Relaxed structures: Im-3m Nb(111) on Fm-3m Rh(111)

1 cell of Nb(111) on 3 of Rh(111), with [1-10] along [1-21]; the film is strained by −0.2% and −0.2% in the plane and +0.6% along its normal. The learned potential PET-MAD placed the film on the substrate, for up to three pairs of terminations. DFT then relaxed up to 6 Å on each side of the interface, with the rest of the substrate held and the rest of the film rigid, and the same atoms of each slab alone.

The interface (Nb13Rh18), relaxed in r2SCAN+rVV10:
31
Lattice="0 4.6473 0 -4.0247 -2.3237 0 0 0 38.4" pbc="T T F"
Rh -4.022 0.774 7.366
Rh -1.339 0.774 7.366
Rh -2.681 3.098 7.366
Rh -4.024 -0.777 9.505
Rh -2.682 1.547 9.505
Rh -1.341 3.871 9.505
Rh -4.019 -2.319 11.668
Rh -2.677 0.005 11.668
Rh -1.336 2.328 11.668
Rh -2.694 -1.539 13.862
Rh -4.017 0.773 13.856
Rh -1.335 0.788 13.857
Rh -1.348 -0.761 16.015
Rh -2.682 1.565 16.029
Rh -0.003 1.563 16.072
Rh -0.009 4.55 18.241
Rh -2.582 0.076 18.281
Rh -1.462 2.418 18.262
Nb -0.036 1.572 20.099
Nb -2.72 1.58 20.787
Nb -1.379 -0.741 21.69
Nb -0.026 1.6 22.821
Nb -2.706 1.604 23.701
Nb -1.358 -0.714 24.656
Nb -4.021 -0.694 25.603
Nb -2.68 1.63 26.548
Nb -1.34 -0.693 27.513
Nb -4.022 -0.691 28.431
Nb -2.677 1.631 29.496
Nb -1.335 -0.696 30.312
Nb -4.023 -0.69 31.011

The strained slab of Im-3m Nb(111) alone (Nb13), relaxed in r2SCAN+rVV10:
13
Lattice="0 4.6473 0 -4.0247 -2.3237 0 0 0 24" pbc="T T F"
Nb -3.643 -1.196 6.634
Nb -2.293 1.14 7.314
Nb -0.962 3.445 8.127
Nb -3.642 -1.194 9.202
Nb -2.298 1.132 10.081
Nb -0.961 3.447 11.055
Nb -3.628 -1.173 12
Nb -2.287 1.151 12.945
Nb -0.947 3.475 13.909
Nb -3.629 -1.17 14.828
Nb -2.284 1.152 15.893
Nb -0.942 3.473 16.709
Nb -3.63 -1.169 17.408
